Relaxed point defects in Hg2Cd3SeS4 (I-4m2)

Each is one defect in a periodic cell, named by the atoms that it adds and removes. Nearby atoms may have rearranged, and its site needn't be the most stable one. Unless it was free, the lattice is the bulk crystal's, which may come from another functional.

P in place of one S atom (Cd27Hg18PS35Se9, charge +1), relaxed in r2SCAN+rVV10:
90
Lattice="12.5579 0 0 0 12.5579 0 6.279 6.279 14.7801" pbc="T T T"
Cd 4.21 4.223 0.039
Cd 12.551 4.22 0.04
Cd 12.57 8.371 0.04
Cd 4.213 12.517 0.039
Cd 12.553 12.521 0.04
Cd 4.22 8.368 0.071
S 8.359 6.157 1.158
S 8.362 10.589 1.155
S 4.187 2.092 1.418
S 8.379 2.093 1.39
S 12.538 2.092 1.429
S 4.253 6.29 1.527
S 12.552 6.303 1.519
S 4.252 10.45 1.526
S 12.551 10.439 1.52
Cd 10.324 6.269 2.727
Cd 10.323 10.481 2.727
Cd 2.087 2.096 2.819
Cd 6.294 2.096 2.812
Cd 6.447 6.284 2.836
Cd 6.447 10.46 2.833
Cd 10.444 2.093 2.853
Cd 2.125 6.274 2.898
Cd 2.126 10.47 2.9
P 7.365 8.372 3.962
S 9.538 8.374 3.992
S 10.416 4.223 4.246
S 10.416 12.524 4.248
S 6.283 12.565 4.249
S 2.074 4.169 4.293
S 6.286 4.181 4.254
S 2.073 12.578 4.29
S 2.185 8.372 4.375
Hg 4.189 4.102 5.672
Hg 12.497 4.122 5.674
Hg 8.341 4.197 5.737
Hg 8.335 12.556 5.734
Hg 12.498 12.634 5.674
Hg 4.188 12.658 5.669
Hg 12.993 8.375 6.208
Hg 3.92 8.378 6.287
Hg 7.576 8.359 6.366
Se 8.405 14.653 7.349
Se 4.284 6.131 7.44
Se 12.531 6.165 7.417
Se 4.268 10.625 7.44
Se 12.526 10.585 7.414
Se 4.214 14.655 7.394
Se 12.539 14.656 7.373
Se 8.387 6.174 7.51
Se 8.38 10.565 7.495
Hg 14.682 6.204 9.024
Hg 14.669 10.536 9.029
Hg 6.348 14.646 8.971
Hg 10.452 14.646 9.015
Hg 14.649 14.648 8.961
Hg 10.471 6.291 9.116
Hg 10.457 10.447 9.103
Hg 6.358 6.194 9.196
Hg 6.351 10.539 9.178
S 14.66 8.37 10.403
S 6.326 8.372 10.484
S 10.42 8.373 10.521
S 10.455 12.579 10.496
S 14.649 12.599 10.496
S 10.459 16.715 10.499
S 14.653 16.701 10.495
S 6.288 12.639 10.552
S 6.29 16.65 10.559
Cd 12.568 8.374 11.847
Cd 16.757 8.374 11.844
Cd 12.548 12.572 11.917
Cd 16.732 12.581 11.939
Cd 12.553 16.727 11.918
Cd 16.731 16.72 11.945
Cd 8.359 8.371 12.02
Cd 8.393 12.581 11.968
Cd 8.397 16.717 11.973
S 12.507 6.3 13.275
S 16.81 6.303 13.282
S 12.506 10.444 13.278
S 16.808 10.443 13.283
S 12.527 14.648 13.339
S 8.38 6.252 13.401
S 8.379 10.49 13.4
S 8.404 14.647 13.428
S 16.777 14.649 13.374
Cd 14.655 6.407 14.59
Cd 14.655 10.339 14.593
Cd 14.641 14.65 14.73

P in place of one S atom (Cd27Hg18PS35Se9, charge +3), loosely relaxed in r2SCAN+rVV10:
90
Lattice="12.5579 0 0 0 12.5579 0 6.279 6.279 14.7801" pbc="T T T"
Cd 8.363 4.187 0.033
Cd 12.555 4.217 0.027
S 4.23 2.041 1.441
S 8.406 2.064 1.416
S 12.563 2.092 1.406
S 4.104 6.245 1.388
S 4.119 10.411 1.419
S 8.353 10.435 1.414
S 12.461 10.484 1.385
S 8.289 6.289 1.484
S 12.479 6.316 1.451
Cd 6.235 10.908 2.576
Cd 2.1 2.044 2.797
Cd 10.493 2.112 2.845
Cd 6.156 6.057 2.78
Cd 2.04 6.259 2.827
Cd 1.98 10.529 2.781
Cd 6.343 2.011 2.851
Cd 10.405 6.295 2.906
Cd 10.435 10.416 2.89
S 1.981 4.158 4.226
S 14.265 8.399 4.195
S 6.367 4.065 4.32
S 10.46 4.187 4.308
S 2.098 12.56 4.313
S 10.457 12.552 4.253
S 10.1 8.371 4.353
S 6.227 12.552 4.407
P 5.838 7.471 5.061
Hg 4.085 4.136 5.477
Hg 8.401 12.568 5.722
Hg 12.51 12.644 5.705
Hg 12.479 4.227 5.825
Hg 3.293 9.189 5.758
Hg 8.419 4.127 5.864
Hg 7.852 8.49 5.934
Hg 12.035 8.501 5.86
Hg 4.068 12.869 5.874
Se 4.871 6.503 6.734
Se 12.907 6.395 7.291
Se 8.689 6.299 7.359
Se 8.61 10.478 7.374
Se 12.614 10.539 7.385
Se 4.41 10.644 7.432
Se 8.444 14.591 7.419
Se 12.533 14.668 7.382
Se 4.273 14.918 7.447
Hg 10.875 6.211 8.931
Hg 14.776 10.566 8.937
Hg 14.665 14.533 8.883
Hg 6.79 6.23 9.096
Hg 6.707 10.401 9.121
Hg 6.413 14.593 9.071
Hg 10.521 14.616 9.106
Hg 10.718 10.373 9.192
Hg 14.41 6.296 9.51
S 6.29 16.746 10.448
S 6.299 8.319 10.461
S 10.514 8.259 10.494
S 14.677 8.511 10.499
S 6.241 12.504 10.46
S 10.431 12.517 10.498
S 14.631 12.576 10.476
S 14.671 16.641 10.464
S 10.506 16.761 10.451
Cd 8.402 8.342 11.927
Cd 16.778 8.417 11.946
Cd 8.328 12.532 11.932
Cd 12.531 12.534 11.915
Cd 16.715 12.546 11.924
Cd 8.401 16.748 11.889
Cd 12.57 16.71 11.928
Cd 16.763 16.74 11.915
Cd 12.572 8.382 11.983
S 12.585 6.249 13.344
S 8.372 6.254 13.343
S 16.746 6.288 13.289
S 8.346 10.436 13.337
S 8.344 14.65 13.307
S 12.542 14.625 13.333
S 16.723 14.648 13.328
S 12.553 10.472 13.375
S 16.737 10.486 13.376
Cd 18.814 6.301 14.74
Cd 10.441 14.609 14.717
Cd 10.468 18.813 14.74
Cd 10.435 10.389 14.761
Cd 14.628 14.606 14.753
Cd 18.818 14.655 14.755
Cd 14.695 18.823 14.752

P in place of one S atom (Cd27Hg18PS35Se9, charge +2, atomic moments summing to 0.6 μB), relaxed in r2SCAN+rVV10:
90
Lattice="12.5579 0 0 0 12.5579 0 6.279 6.279 14.7801" pbc="T T T"
Cd 4.215 4.216 0.043
Cd 12.555 4.2 0.021
Cd 0.014 8.368 0.027
Cd 12.552 12.515 0.036
Cd 4.223 8.359 0.067
Cd 4.21 12.487 0.057
S 8.347 6.148 1.148
S 8.333 10.532 1.215
S 4.181 2.075 1.412
S 8.367 2.07 1.394
S 12.543 2.082 1.424
S 4.271 6.289 1.533
S 12.577 6.291 1.488
S 12.555 10.429 1.517
S 4.276 10.417 1.561
Cd 10.352 6.18 2.658
Cd 10.348 10.527 2.727
Cd 2.089 2.086 2.817
Cd 6.278 2.071 2.802
Cd 10.447 2.078 2.83
Cd 6.457 6.253 2.842
Cd 2.135 6.261 2.888
Cd 2.125 10.464 2.896
Cd 6.444 10.46 2.899
S 9.581 8.323 3.932
P 7.467 8.312 4.015
S 6.266 4.158 4.247
S 10.433 4.199 4.237
S 2.08 4.161 4.284
S 10.421 12.531 4.268
S 2.078 12.568 4.287
S 6.264 12.556 4.284
S 2.14 8.362 4.36
Hg 4.175 4.115 5.686
Hg 12.518 4.113 5.669
Hg 8.343 4.164 5.676
Hg 4.154 12.658 5.711
Hg 8.334 12.714 5.705
Hg 12.519 12.66 5.678
Hg 12.964 8.363 6.215
Hg 3.841 8.384 6.263
Hg 7.836 8.628 6.464
Se 4.27 6.148 7.427
Se 12.514 6.149 7.412
Se 8.335 6.247 7.361
Se 4.272 10.606 7.446
Se 12.541 10.592 7.403
Se 4.222 14.666 7.4
Se 8.408 14.727 7.39
Se 12.552 14.66 7.38
Se 8.379 10.792 7.601
Hg 14.673 6.199 9.023
Hg 10.408 6.296 9.041
Hg 6.33 14.639 8.998
Hg 10.491 14.648 9.031
Hg 14.666 14.644 8.973
Hg 6.365 6.202 9.136
Hg 10.55 10.444 9.141
Hg 14.672 10.524 9.054
Hg 6.281 10.504 9.239
S 14.648 8.356 10.41
S 6.319 8.339 10.501
S 10.394 8.35 10.494
S 10.449 12.587 10.5
S 14.646 12.595 10.499
S 6.297 16.684 10.533
S 10.429 16.749 10.461
S 14.648 16.701 10.491
S 6.279 12.64 10.564
Cd 12.544 8.349 11.84
Cd 16.739 8.348 11.864
Cd 12.547 12.571 11.923
Cd 12.53 16.739 11.884
Cd 16.738 16.73 11.926
Cd 8.359 8.363 12.036
Cd 8.386 12.582 11.976
Cd 16.721 12.576 11.953
Cd 8.39 16.72 11.97
S 12.493 6.284 13.282
S 16.782 6.281 13.314
S 12.495 10.43 13.262
S 16.797 10.432 13.285
S 12.516 14.664 13.32
S 8.385 6.241 13.411
S 8.389 10.489 13.397
S 8.409 14.655 13.424
S 16.778 14.661 13.364
Cd 14.623 6.362 14.619
Cd 14.636 10.311 14.584
Cd 14.636 14.631 14.694

P in place of one S atom (Cd54Hg36PS71Se18, charge -1), relaxed in r2SCAN+rVV10:
180
Lattice="-12.5579 -12.5579 0 -2.093 -10.4649 14.7801 -16.7439 8.372 0" pbc="T T T"
Cd -16.753 -8.373 0.017
Cd -12.562 -8.384 0.012
Cd -16.755 -4.185 0.01
Cd -4.193 -4.179 0.01
Cd -16.745 -0.002 0.006
Cd -12.541 -0.001 0.042
Cd -8.379 0 0.044
Cd -4.198 -0.004 0.013
Cd -0.011 -0.018 0.012
Cd -16.751 4.172 0.012
S -16.748 -10.469 1.442
S -12.562 -10.479 1.439
S -25.112 -6.268 1.429
S -20.93 -6.264 1.43
S -16.748 -6.279 1.448
S -12.559 -6.292 1.441
S -8.376 -6.29 1.428
S -25.12 -2.095 1.425
S -20.935 -2.084 1.428
S -16.745 -2.093 1.442
S -12.582 -2.126 1.413
S -8.338 -2.132 1.403
S -4.187 -2.093 1.445
S -20.944 2.1 1.441
S -16.75 2.085 1.447
S -12.583 2.129 1.408
S -8.338 2.129 1.406
S -16.741 6.265 1.447
Cd -10.454 -2.156 2.834
Cd -10.461 2.163 2.833
Cd -18.843 -10.484 2.887
Cd -14.657 -10.466 2.878
Cd -10.465 -10.491 2.869
Cd -27.197 -6.303 2.876
Cd -18.849 -6.286 2.882
Cd -14.649 -6.27 2.883
Cd -10.463 -6.319 2.876
Cd -6.296 -6.252 2.877
Cd -23.022 -6.234 2.871
Cd -23.029 -2.068 2.864
Cd -18.843 -2.092 2.872
Cd -14.645 -2.068 2.885
Cd -6.287 -2.068 2.883
Cd -2.097 -2.095 2.879
Cd -18.847 2.097 2.877
Cd -14.645 2.07 2.882
P -10.46 0.004 4.068
S -18.82 -12.557 4.322
S -14.634 -12.559 4.309
S -10.45 -12.578 4.304
S -27.182 -8.388 4.311
S -18.867 -8.38 4.308
S -14.666 -8.371 4.308
S -10.479 -8.404 4.307
S -6.305 -8.352 4.298
S -23.026 -8.32 4.301
S -23.018 -4.151 4.308
S -18.828 -4.185 4.306
S -14.625 -4.174 4.308
S -10.467 -4.231 4.301
S -6.311 -4.167 4.311
S -2.097 -4.186 4.316
S -18.865 0.001 4.305
S -14.678 0.003 4.327
Hg -21.138 -12.567 5.567
Hg -12.351 0.002 5.552
Hg -16.753 -12.557 5.769
Hg -12.545 -12.561 5.786
Hg -25.082 -8.484 5.812
Hg -20.97 -8.484 5.807
Hg -29.277 -8.384 5.766
Hg -16.782 -8.384 5.772
Hg -12.576 -8.34 5.789
Hg -8.39 -8.345 5.79
Hg -25.108 -4.213 5.796
Hg -20.921 -4.22 5.786
Hg -16.714 -4.178 5.771
Hg -4.219 -4.167 5.764
Hg -12.527 -4.071 5.81
Hg -8.414 -4.076 5.81
Hg -20.956 0.002 5.777
Hg -16.753 0 5.77
Se -12.551 -14.66 7.399
Se -16.734 -14.648 7.402
Se -25.166 -10.561 7.386
Se -20.884 -10.56 7.383
Se -16.742 -10.466 7.405
Se -12.559 -10.455 7.396
Se -8.381 -10.463 7.391
Se -25.111 -6.321 7.384
Se -20.934 -6.323 7.378
Se -16.744 -6.28 7.39
Se -4.208 -6.271 7.388
Se -12.558 -6.234 7.379
Se -8.396 -6.239 7.377
Se -20.945 -2.102 7.387
Se -16.754 -2.093 7.402
Se -12.608 -1.993 7.385
Se -8.323 -2.002 7.389
Se -16.757 2.094 7.402
Hg -23.024 -10.46 8.917
Hg -10.469 -2.095 8.919
Hg -18.829 -14.652 9.033
Hg -14.647 -14.649 9.021
Hg -10.447 -14.642 9.012
Hg -14.654 -10.46 9.021
Hg -10.469 -10.458 9.023
Hg -6.29 -10.473 9.014
Hg -27.22 -10.45 9.033
Hg -18.843 -10.446 9.034
Hg -23.021 -6.285 9.005
Hg -18.848 -6.282 8.996
Hg -14.641 -6.288 9.002
Hg -10.477 -6.273 9.015
Hg -6.316 -6.294 8.996
Hg -2.113 -6.275 9.004
Hg -18.85 -2.091 9.006
Hg -14.656 -2.105 9.032
S -23.02 -12.555 10.448
S -18.835 -16.761 10.478
S -14.653 -16.748 10.494
S -27.223 -12.556 10.501
S -18.823 -12.552 10.504
S -14.639 -12.556 10.5
S -10.464 -12.554 10.495
S -27.21 -8.357 10.499
S -23.006 -8.393 10.455
S -18.828 -8.356 10.5
S -14.64 -8.368 10.5
S -10.464 -8.365 10.495
S -6.287 -8.379 10.487
S -23.03 -4.193 10.486
S -18.861 -4.186 10.479
S -14.663 -4.2 10.493
S -10.469 -4.163 10.461
S -18.853 0.002 10.486
Cd -16.75 -16.768 11.919
Cd -20.937 -16.725 11.892
Cd -12.562 -16.745 11.925
Cd -29.318 -12.559 11.919
Cd -25.096 -12.558 11.882
Cd -20.948 -12.552 11.891
Cd -16.732 -12.555 11.937
Cd -12.55 -12.557 11.94
Cd -8.373 -12.555 11.926
Cd -25.09 -8.392 11.889
Cd -20.935 -8.376 11.911
Cd -16.732 -8.378 11.933
Cd -12.55 -8.371 11.94
Cd -8.374 -8.38 11.93
Cd -4.197 -8.387 11.922
Cd -20.944 -4.197 11.923
Cd -16.769 -4.18 11.905
Cd -12.553 -4.18 11.899
S -16.761 -14.668 13.343
S -8.351 -14.669 13.324
S -25.119 -14.644 13.333
S -20.933 -14.642 13.34
S -25.111 -10.472 13.336
S -20.93 -10.465 13.347
S -16.762 -6.269 13.343
S -12.552 -6.265 13.348
S -8.356 -6.263 13.328
S -16.75 -18.854 13.361
S -12.563 -18.84 13.354
S -12.557 -14.656 13.359
S -16.73 -10.465 13.372
S -12.551 -10.464 13.372
S -8.383 -10.469 13.364
S -4.198 -10.478 13.359
S -20.937 -6.287 13.356
S -16.759 -2.095 13.351
Cd -23.001 -18.813 14.761
Cd -14.669 -14.673 14.772
Cd -10.437 -14.677 14.756
Cd -27.21 -14.649 14.766
Cd -23.028 -14.64 14.769
Cd -27.202 -10.47 14.77
Cd -23.024 -10.452 14.778
Cd -14.663 -6.258 14.76

P in place of one S atom (Cd54Hg36PS71Se18, atomic moments summing to 0.7 μB), relaxed in r2SCAN+rVV10:
180
Lattice="-12.5579 -12.5579 0 -2.093 -10.4649 14.7801 -16.7439 8.372 0" pbc="T T T"
Cd -16.748 -8.371 0.003
Cd -12.562 -8.38 -0.001
Cd -16.748 -4.186 0.003
Cd -4.185 -4.184 0.003
Cd -20.928 0.004 0
Cd -16.741 -0.001 0.003
Cd -12.55 -0.001 0.025
Cd -8.37 -0.002 0.022
Cd -4.189 -0.001 0.004
Cd -16.743 4.178 0.003
Cd -16.747 8.362 0.004
S -16.741 -10.463 1.431
S -12.557 -10.471 1.431
S -25.113 -6.276 1.433
S -20.931 -6.273 1.433
S -16.744 -6.279 1.437
S -12.558 -6.289 1.432
S -8.374 -6.289 1.43
S -25.117 -2.097 1.43
S -20.932 -2.091 1.432
S -16.744 -2.094 1.434
S -12.586 -2.121 1.407
S -8.341 -2.125 1.401
S -4.187 -2.094 1.435
S -20.934 2.095 1.436
S -16.742 2.09 1.439
S -12.581 2.117 1.411
S -8.335 2.121 1.401
S -16.74 6.271 1.435
Cd -10.463 -2.121 2.81
Cd -10.454 2.12 2.815
Cd -18.832 -10.495 2.885
Cd -14.652 -10.464 2.867
Cd -10.466 -10.471 2.865
Cd -27.205 -6.292 2.871
Cd -23.022 -6.276 2.872
Cd -18.84 -6.289 2.874
Cd -14.649 -6.27 2.873
Cd -10.467 -6.285 2.868
Cd -6.285 -6.267 2.871
Cd -23.025 -2.089 2.866
Cd -18.837 -2.093 2.867
Cd -14.652 -2.065 2.883
Cd -6.283 -2.063 2.886
Cd -2.095 -2.092 2.867
Cd -18.837 2.093 2.868
Cd -14.649 2.065 2.886
P -10.451 0.001 4.142
S -18.819 -12.559 4.343
S -14.629 -12.557 4.298
S -10.454 -12.563 4.299
S -27.196 -8.381 4.306
S -23.025 -8.365 4.31
S -18.85 -8.381 4.304
S -14.654 -8.369 4.301
S -10.469 -8.377 4.304
S -6.289 -8.368 4.299
S -23.019 -4.181 4.306
S -18.833 -4.188 4.3
S -14.638 -4.177 4.302
S -10.471 -4.194 4.301
S -6.296 -4.178 4.304
S -2.095 -4.185 4.302
S -18.853 -0.001 4.3
S -14.668 0 4.341
Hg -21.117 -12.536 5.625
Hg -12.362 -0.001 5.593
Hg -16.729 -12.56 5.771
Hg -12.548 -12.557 5.775
Hg -29.294 -8.377 5.763
Hg -25.108 -8.433 5.805
Hg -20.944 -8.432 5.797
Hg -16.759 -8.378 5.766
Hg -12.566 -8.353 5.777
Hg -8.377 -8.359 5.775
Hg -25.112 -4.195 5.778
Hg -20.922 -4.199 5.776
Hg -16.731 -4.182 5.766
Hg -4.202 -4.178 5.76
Hg -12.548 -4.108 5.799
Hg -8.395 -4.124 5.79
Hg -20.938 -0.001 5.771
Hg -16.754 -0.001 5.772
Se -16.734 -14.656 7.398
Se -12.555 -14.652 7.393
Se -25.152 -10.535 7.387
Se -20.883 -10.522 7.403
Se -16.73 -10.465 7.4
Se -12.553 -10.454 7.392
Se -8.373 -10.462 7.394
Se -25.114 -6.297 7.391
Se -20.926 -6.301 7.389
Se -16.741 -6.28 7.39
Se -8.379 -6.257 7.385
Se -4.194 -6.277 7.387
Se -12.559 -6.248 7.383
Se -20.932 -2.099 7.391
Se -16.752 -2.095 7.399
Se -12.594 -2.018 7.392
Se -8.336 -2.032 7.388
Se -16.754 2.097 7.397
Hg -23.026 -10.475 8.945
Hg -10.462 -2.087 8.946
Hg -14.649 -14.651 9.02
Hg -18.834 -14.648 9.021
Hg -10.466 -14.649 9.017
Hg -27.213 -10.468 9.018
Hg -18.816 -10.461 9.038
Hg -14.646 -10.462 9.023
Hg -10.468 -10.46 9.02
Hg -6.276 -10.466 9.016
Hg -23.018 -6.284 9.015
Hg -18.833 -6.282 9.012
Hg -14.648 -6.281 9.01
Hg -10.473 -6.273 9.013
Hg -6.285 -6.28 9.009
Hg -2.102 -6.28 9.009
Hg -18.837 -2.094 9.016
Hg -14.651 -2.095 9.021
S -18.835 -16.75 10.479
S -14.653 -16.748 10.485
S -27.22 -12.558 10.498
S -23.019 -12.559 10.463
S -18.82 -12.56 10.502
S -14.641 -12.557 10.491
S -10.463 -12.554 10.486
S -27.208 -8.371 10.484
S -23.013 -8.395 10.457
S -18.825 -8.364 10.497
S -14.641 -8.366 10.49
S -10.464 -8.362 10.483
S -6.282 -8.373 10.48
S -23.022 -4.19 10.481
S -18.842 -4.188 10.483
S -14.655 -4.19 10.486
S -10.467 -4.165 10.459
S -18.845 0 10.484
Cd -16.747 -16.754 11.911
Cd -12.558 -16.752 11.911
Cd -20.936 -16.731 11.896
Cd -29.312 -12.563 11.919
Cd -25.104 -12.561 11.898
Cd -20.936 -12.557 11.903
Cd -16.73 -12.556 11.932
Cd -12.553 -12.554 11.931
Cd -8.369 -12.558 11.921
Cd -25.1 -8.388 11.896
Cd -20.932 -8.379 11.91
Cd -16.732 -8.375 11.927
Cd -12.552 -8.374 11.929
Cd -8.373 -8.373 11.92
Cd -4.191 -8.378 11.917
Cd -20.93 -4.193 11.919
Cd -16.748 -4.185 11.911
Cd -12.552 -4.179 11.9
S -16.747 -18.843 13.346
S -12.561 -18.841 13.347
S -16.755 -14.663 13.339
S -12.557 -14.66 13.342
S -8.355 -14.667 13.325
S -25.116 -14.65 13.34
S -20.932 -14.649 13.342
S -25.112 -10.472 13.341
S -20.927 -10.468 13.346
S -8.372 -10.465 13.346
S -4.188 -10.47 13.347
S -20.929 -6.287 13.346
S -16.749 -6.272 13.341
S -12.553 -6.266 13.338
S -8.36 -6.264 13.325
S -16.748 -2.097 13.349
S -16.735 -10.464 13.357
S -12.553 -10.463 13.36
Cd -23.008 -18.817 14.759
Cd -27.207 -14.654 14.775
Cd -14.66 -14.672 14.763
Cd -10.449 -14.676 14.756
Cd -23.024 -14.647 14.777
Cd -27.206 -10.472 14.773
Cd -14.653 -6.267 14.765

Tl in place of one Hg atom (Cd27Hg17S36Se9Tl, charge +1), relaxed in r2SCAN+rVV10:
90
Lattice="12.5579 0 0 0 12.5579 0 6.279 6.279 14.7801" pbc="T T T"
Cd 4.179 4.18 0.002
Cd 8.376 4.179 0.003
Cd 4.181 8.382 0.003
Cd 8.375 8.38 0.002
S 4.172 2.083 1.442
S 8.376 2.081 1.443
S 12.554 2.085 1.423
S 4.188 6.281 1.424
S 8.366 6.28 1.425
S 12.556 6.279 1.43
S 4.175 10.477 1.443
S 8.378 10.476 1.444
S 12.557 10.472 1.424
Cd 2.097 6.278 2.845
Cd 10.457 6.277 2.846
Cd 2.076 2.102 2.856
Cd 6.273 2.098 2.858
Cd 10.472 2.099 2.856
Cd 6.276 6.279 2.856
Cd 2.08 10.458 2.856
Cd 6.276 10.458 2.859
Cd 10.476 10.451 2.855
S 2.1 4.188 4.29
S 6.276 4.187 4.29
S 10.445 4.186 4.289
S 2.107 8.371 4.287
S 6.277 8.37 4.29
S 10.45 8.368 4.291
S 2.068 12.558 4.335
S 6.275 12.557 4.288
S 10.485 12.555 4.333
Hg 12.549 4.277 5.698
Hg 12.56 8.298 5.696
Hg 4.193 4.218 5.758
Hg 8.353 4.212 5.765
Hg 4.197 8.355 5.761
Hg 8.357 8.352 5.761
Hg 4.229 12.568 5.811
Hg 8.322 12.563 5.804
Tl 12.554 12.56 5.873
Se 4.195 6.284 7.391
Se 8.368 6.281 7.392
Se 12.563 6.285 7.4
Se 12.562 10.398 7.4
Se 4.196 10.453 7.378
Se 8.366 10.451 7.376
Se 4.193 14.677 7.38
Se 8.371 14.669 7.38
Se 12.557 14.725 7.396
Hg 6.283 6.273 9.019
Hg 10.452 6.275 9.006
Hg 14.675 6.276 9.011
Hg 6.283 10.461 9.019
Hg 10.408 10.466 9.031
Hg 14.717 10.473 9.035
Hg 6.283 14.646 9.015
Hg 10.413 14.637 9.04
Hg 14.706 14.64 9.033
S 6.28 8.37 10.475
S 10.473 8.37 10.469
S 14.644 8.373 10.47
S 6.28 12.556 10.475
S 10.475 12.551 10.485
S 14.642 12.558 10.486
S 6.28 16.738 10.474
S 10.473 16.74 10.469
S 14.643 16.74 10.47
Cd 8.375 8.372 11.905
Cd 12.559 8.373 11.915
Cd 16.744 8.373 11.905
Cd 8.369 12.558 11.917
Cd 12.558 12.557 11.939
Cd 16.75 12.56 11.917
Cd 8.374 16.742 11.904
Cd 12.558 16.743 11.917
Cd 16.744 16.741 11.904
S 8.374 6.278 13.331
S 12.557 6.279 13.342
S 16.739 6.277 13.331
S 8.372 10.461 13.339
S 16.742 10.463 13.34
S 8.375 14.654 13.339
S 16.743 14.654 13.342
S 12.557 10.457 13.354
S 12.557 14.657 13.353
Cd 6.278 6.278 14.754
Cd 10.46 6.279 14.77
Cd 14.652 6.277 14.771
Cd 6.278 10.467 14.771
Cd 6.281 14.648 14.77

Tl in place of one Hg atom (Cd27Hg17S36Se9Tl, charge -1), relaxed in r2SCAN+rVV10:
90
Lattice="12.5579 0 0 0 12.5579 0 6.279 6.279 14.7801" pbc="T T T"
Cd 12.558 4.229 0.004
Cd 12.556 8.417 0.04
Cd 4.194 12.561 0.02
Cd 8.361 12.565 0.02
Cd 12.555 12.542 0.075
S 4.248 2.165 1.336
S 8.308 2.165 1.341
S 12.558 2.134 1.426
S 4.239 10.419 1.375
S 8.31 10.422 1.373
S 4.167 6.289 1.456
S 8.386 6.29 1.457
S 12.556 6.31 1.455
S 12.553 10.469 1.52
Cd 2.154 2.243 2.779
Cd 10.404 2.239 2.782
Cd 2.184 10.493 2.847
Cd 10.364 10.49 2.843
Cd 6.275 2.046 2.873
Cd 2.075 6.337 2.92
Cd 6.275 6.287 2.874
Cd 10.478 6.336 2.92
Cd 6.275 10.492 2.893
S 2.424 12.68 4.061
S 10.128 12.675 4.058
S 2.06 4.236 4.325
S 6.277 4.177 4.279
S 10.496 4.235 4.326
S 2.057 8.434 4.343
S 6.277 8.378 4.313
S 10.496 8.434 4.342
S 6.276 12.553 4.336
Tl 12.554 11.847 5.227
Hg 4.181 4.174 5.746
Hg 8.374 4.172 5.744
Hg 4.174 8.387 5.783
Hg 8.38 8.387 5.783
Hg 4.176 12.585 5.84
Hg 8.376 12.584 5.839
Hg 12.558 3.916 5.891
Hg 12.555 8.428 5.933
Se 12.561 14.247 7.196
Se 12.56 6.153 7.339
Se 4.184 6.275 7.385
Se 8.376 6.273 7.382
Se 4.155 10.471 7.421
Se 8.408 10.47 7.421
Se 4.18 14.69 7.425
Se 8.38 14.688 7.424
Se 12.558 10.329 7.725
Hg 10.605 14.658 8.893
Hg 14.514 14.659 8.896
Hg 6.28 6.294 8.995
Hg 10.498 6.256 8.978
Hg 14.619 6.258 8.981
Hg 6.282 10.462 8.982
Hg 6.28 14.685 9.024
Hg 10.399 10.395 9.197
Hg 14.719 10.4 9.187
S 10.472 16.697 10.449
S 6.282 8.377 10.493
S 6.28 12.565 10.463
S 10.418 12.601 10.477
S 14.701 12.6 10.476
S 14.647 16.698 10.45
S 6.282 16.773 10.501
S 10.413 8.251 10.578
S 14.706 8.256 10.576
Cd 12.559 12.569 11.808
Cd 12.56 8.339 11.916
Cd 8.347 12.588 11.915
Cd 16.772 12.588 11.914
Cd 8.396 16.741 11.901
Cd 12.559 16.733 11.888
Cd 16.726 16.741 11.9
Cd 8.322 8.336 11.991
Cd 16.797 8.335 11.988
S 12.557 6.244 13.343
S 8.363 10.486 13.338
S 12.56 10.496 13.253
S 16.754 10.485 13.337
S 12.558 14.62 13.293
S 8.354 6.236 13.399
S 16.759 6.235 13.396
S 8.354 14.665 13.362
S 16.76 14.665 13.361
Cd 10.496 10.534 14.715
Cd 14.622 10.533 14.718
Cd 10.483 14.615 14.74
Cd 14.632 14.616 14.741

Cu in place of one Cd atom (Cd26CuHg18S36Se9, charge +3), relaxed in r2SCAN+rVV10:
90
Lattice="12.5579 0 0 0 12.5579 0 6.279 6.279 14.7801" pbc="T T T"
Cd 12.498 8.362 0.014
Cd 12.552 12.536 0.029
Cd 0.081 4.159 0.075
Cd 3.791 4.256 0.322
S 4.212 2.095 1.446
S 8.337 2.116 1.367
S 8.344 6.296 1.395
S 8.331 10.435 1.389
S 4.191 10.47 1.403
S 12.581 2.058 1.477
S 12.577 6.276 1.46
S 4.199 6.377 1.49
S 12.53 10.442 1.452
Cd 10.431 2.094 2.827
Cd 10.442 6.309 2.841
Cd 2.094 10.445 2.819
Cd 10.412 10.461 2.838
Cd 2.103 2.078 2.916
Cd 6.315 2.097 2.885
Cd 6.315 6.294 2.915
Cd 2.077 6.355 2.949
Cd 6.267 10.457 2.85
S 2.091 4.199 4.309
S 6.324 4.181 4.31
S 10.416 4.194 4.254
S 6.277 8.397 4.338
S 10.45 8.385 4.306
S 2.098 12.524 4.297
S 6.281 12.548 4.303
S 10.426 12.559 4.278
S 2.088 8.436 4.367
Hg 4.213 4.166 5.717
Hg 12.491 4.208 5.705
Hg 4.176 12.521 5.729
Hg 12.545 12.544 5.686
Hg 8.395 4.21 5.813
Hg 4.186 8.43 5.81
Hg 8.372 8.45 5.781
Hg 12.518 8.452 5.791
Hg 8.358 12.595 5.773
Se 4.26 6.263 7.337
Se 12.587 6.295 7.348
Se 12.409 14.642 7.341
Se 8.411 6.324 7.379
Se 8.419 10.521 7.436
Se 12.527 10.54 7.435
Se 4.248 14.619 7.371
Se 8.382 14.656 7.43
Se 4.187 10.518 7.458
Hg 14.595 15.142 8.589
Hg 14.718 6.169 8.902
Hg 6.328 6.267 8.993
Hg 10.517 6.334 8.977
Hg 14.623 10.234 8.97
Hg 6.33 10.44 9.025
Hg 10.482 10.595 9.13
Hg 6.312 14.637 9.067
Hg 10.424 14.673 9.142
S 14.802 8.203 10.436
S 6.349 8.35 10.46
S 10.506 8.417 10.466
S 6.151 12.536 10.492
S 6.275 16.75 10.462
S 14.63 16.715 10.506
S 10.438 16.82 10.473
S 10.467 12.631 10.636
S 14.252 11.878 11.181
Cd 12.667 8.331 11.755
Cd 8.428 8.337 11.912
Cd 16.857 8.259 11.928
Cd 8.263 12.609 11.908
Cu 12.279 12.842 11.904
Cd 16.765 16.682 11.905
Cd 8.351 16.766 11.921
Cd 12.51 16.79 11.932
Cd 16.709 12.437 12.053
S 13.182 10.789 12.642
S 12.485 14.623 13.226
S 12.555 6.359 13.325
S 8.391 10.477 13.298
S 16.693 14.596 13.332
S 8.306 14.674 13.348
S 16.753 6.193 13.36
S 8.356 6.284 13.361
S 16.88 10.324 13.391
Cd 14.555 14.645 14.697
Cd 10.438 14.683 14.704
Cd 10.46 6.285 14.755
Cd 14.782 10.5 14.767
Cd 14.649 18.823 14.764
